Relaxed structures: Fm-3m Al(111) on Fm-3m Rh(111)

12 cells of Al(111) on 13 of Rh(111), with [11-2] along [3-41]; the film is strained by −0.7% and −0.7% in the plane and +0.8% along its normal. The learned potential PET-MAD placed the film on the substrate, for up to three pairs of terminations. DFT then relaxed up to 6 Å on each side of the interface, with the rest of the substrate held and the rest of the film rigid, and the same atoms of each slab alone.

The interface (Al72Rh78), relaxed in r2SCAN+rVV10:
150
Lattice="-2.6831 9.2946 0 -6.7078 -6.971 0 0 0 38.4" pbc="T T F"
Rh -6.706 -3.873 6.965
Rh -4.022 -3.873 6.965
Rh -8.047 -1.55 6.965
Rh -5.364 -1.55 6.965
Rh -2.681 -1.55 6.965
Rh -6.706 0.774 6.965
Rh -4.022 0.774 6.965
Rh -1.339 0.774 6.965
Rh -8.047 3.098 6.965
Rh -5.364 3.098 6.965
Rh -2.681 3.098 6.965
Rh -4.022 5.421 6.965
Rh -2.681 7.745 6.965
Rh -6.707 -5.424 9.104
Rh -5.365 -3.1 9.104
Rh -6.707 -0.777 9.104
Rh -4.024 -0.777 9.104
Rh -1.341 -0.777 9.104
Rh -8.049 1.547 9.104
Rh -5.365 1.547 9.104
Rh -2.682 1.547 9.104
Rh -6.707 3.871 9.104
Rh -4.024 3.871 9.104
Rh -1.341 3.87 9.104
Rh -5.365 6.194 9.104
Rh -2.682 6.194 9.104
Rh -5.36 -4.643 11.267
Rh -6.702 -2.319 11.267
Rh -4.019 -2.319 11.267
Rh -8.043 0.005 11.267
Rh -5.36 0.005 11.267
Rh -2.677 0.005 11.267
Rh -9.385 2.328 11.267
Rh -6.702 2.328 11.267
Rh -4.019 2.328 11.267
Rh -1.336 2.328 11.267
Rh -5.36 4.652 11.267
Rh -2.677 4.652 11.267
Rh -4.019 6.976 11.267
Rh -6.703 -3.855 13.466
Rh -4.024 -3.863 13.469
Rh -8.049 -1.541 13.46
Rh -5.354 -1.542 13.47
Rh -2.675 -1.535 13.465
Rh -6.694 0.777 13.455
Rh -4.01 0.781 13.459
Rh -1.33 0.796 13.457
Rh -8.04 3.112 13.463
Rh -5.363 3.103 13.457
Rh -2.68 3.11 13.459
Rh -4.03 5.43 13.454
Rh -2.677 7.759 13.452
Rh -6.703 -5.397 15.635
Rh -6.705 -0.789 15.632
Rh -1.331 -0.741 15.619
Rh -8.028 1.537 15.61
Rh -5.347 1.536 15.63
Rh -2.683 1.563 15.645
Rh -4.034 3.863 15.636
Rh -1.362 3.88 15.643
Rh -5.373 6.202 15.64
Rh -2.712 6.191 15.618
Rh -5.362 -3.101 15.658
Rh -4.008 -0.767 15.654
Rh -6.697 3.859 15.65
Rh -8.088 -0.039 17.765
Rh -9.303 2.359 17.772
Rh -4.059 7.055 17.803
Rh -6.749 -2.338 17.897
Rh -4.032 -2.297 17.949
Rh -5.363 -0.056 17.858
Rh -2.607 0.06 17.925
Rh -6.67 2.231 17.873
Rh -4.023 2.305 17.916
Rh -1.32 2.375 17.886
Rh -5.393 4.659 17.858
Rh -2.782 4.688 17.902
Rh -5.318 -4.657 17.951
Al -6.613 -4.403 19.937
Al -3.804 -3.715 19.91
Al -5.72 -1.564 19.911
Al -3.148 -1.077 19.948
Al -5.189 1.201 19.891
Al -2.535 1.715 19.892
Al -7.38 3.062 19.948
Al -4.381 3.743 19.885
Al -1.595 4.531 19.928
Al -0.661 -0.282 19.959
Al -7.751 0.409 20.037
Al -3.617 6.266 19.956
Al -6.911 -2.867 22.247
Al -4.256 -2.092 22.247
Al -3.602 0.615 22.218
Al -0.92 1.373 22.231
Al -5.604 2.591 22.224
Al -2.893 3.328 22.223
Al -4.906 5.275 22.224
Al -4.928 -4.785 22.258
Al -1.586 -1.339 22.265
Al -6.25 -0.13 22.255
Al -8.304 1.807 22.276
Al -2.203 6.047 22.268
Al -5.995 -5.972 24.598
Al -5.324 -3.261 24.598
Al -2.641 -2.486 24.598
Al -7.337 -1.325 24.598
Al -4.654 -0.55 24.598
Al -1.97 0.225 24.598
Al -6.666 1.386 24.598
Al -3.983 2.161 24.598
Al -1.3 2.935 24.598
Al -5.995 4.097 24.598
Al -3.312 4.872 24.598
Al -2.641 7.583 24.598
Al -6.442 -4.423 26.911
Al -3.759 -3.648 26.911
Al -5.771 -1.712 26.911
Al -3.088 -0.937 26.911
Al -0.405 -0.163 26.911
Al -7.784 0.224 26.911
Al -5.101 0.999 26.911
Al -2.418 1.774 26.911
Al -7.113 2.935 26.911
Al -4.43 3.71 26.911
Al -1.747 4.485 26.911
Al -3.759 6.421 26.911
Al -4.873 -4.814 29.22
Al -6.886 -2.878 29.22
Al -4.203 -2.103 29.22
Al -1.52 -1.329 29.22
Al -6.215 -0.167 29.22
Al -3.532 0.607 29.22
Al -0.849 1.382 29.22
Al -8.227 1.769 29.22
Al -5.544 2.544 29.22
Al -2.861 3.318 29.22
Al -4.873 5.255 29.22
Al -2.19 6.029 29.22
Al -5.993 -5.983 31.548
Al -5.323 -3.272 31.548
Al -2.639 -2.498 31.548
Al -7.335 -1.336 31.548
Al -4.652 -0.561 31.548
Al -1.969 0.214 31.548
Al -6.664 1.375 31.548
Al -3.981 2.15 31.548
Al -1.298 2.924 31.548
Al -5.993 4.086 31.548
Al -3.31 4.861 31.548
Al -2.639 7.572 31.548

The strained slab of Fm-3m Al(111) alone (Al72), relaxed in r2SCAN+rVV10:
72
Lattice="-2.6831 9.2946 0 -6.7078 -6.971 0 0 0 25.6" pbc="T T F"
Al -6.478 -4.411 6.957
Al -3.795 -3.636 6.957
Al -5.807 -1.7 6.957
Al -3.124 -0.925 6.957
Al -0.441 -0.151 6.957
Al -7.819 0.237 6.957
Al -5.136 1.011 6.957
Al -2.453 1.786 6.957
Al -7.149 2.947 6.957
Al -4.465 3.722 6.957
Al -1.782 4.496 6.957
Al -3.795 6.433 6.957
Al -4.908 -4.799 9.303
Al -6.921 -2.862 9.303
Al -4.237 -2.088 9.303
Al -1.554 -1.313 9.303
Al -6.25 -0.151 9.303
Al -3.567 0.623 9.303
Al -0.884 1.398 9.303
Al -8.262 1.785 9.303
Al -5.579 2.56 9.303
Al -2.896 3.334 9.303
Al -4.908 5.27 9.303
Al -2.225 6.045 9.303
Al -6.034 -5.958 11.643
Al -5.363 -3.248 11.643
Al -2.68 -2.473 11.643
Al -7.375 -1.311 11.643
Al -4.692 -0.536 11.643
Al -2.009 0.238 11.643
Al -6.705 1.4 11.643
Al -4.022 2.174 11.643
Al -1.339 2.949 11.643
Al -6.034 4.111 11.643
Al -3.351 4.885 11.643
Al -2.68 7.596 11.643
Al -6.481 -4.409 13.957
Al -3.798 -3.635 13.957
Al -5.81 -1.698 13.957
Al -3.127 -0.924 13.957
Al -0.444 -0.149 13.957
Al -7.823 0.238 13.957
Al -5.14 1.013 13.957
Al -2.456 1.787 13.957
Al -7.152 2.949 13.957
Al -4.469 3.723 13.957
Al -1.786 4.498 13.957
Al -3.798 6.434 13.957
Al -4.912 -4.801 16.265
Al -6.925 -2.865 16.265
Al -4.242 -2.09 16.265
Al -1.558 -1.315 16.265
Al -6.254 -0.154 16.265
Al -3.571 0.621 16.265
Al -0.888 1.395 16.265
Al -8.266 1.783 16.265
Al -5.583 2.557 16.265
Al -2.9 3.332 16.265
Al -4.912 5.268 16.265
Al -2.229 6.043 16.265
Al -6.032 -5.969 18.594
Al -5.362 -3.259 18.594
Al -2.678 -2.484 18.594
Al -7.374 -1.322 18.594
Al -4.691 -0.548 18.594
Al -2.008 0.227 18.594
Al -6.703 1.389 18.594
Al -4.02 2.163 18.594
Al -1.337 2.938 18.594
Al -6.032 4.1 18.594
Al -3.349 4.874 18.594
Al -2.678 7.585 18.594
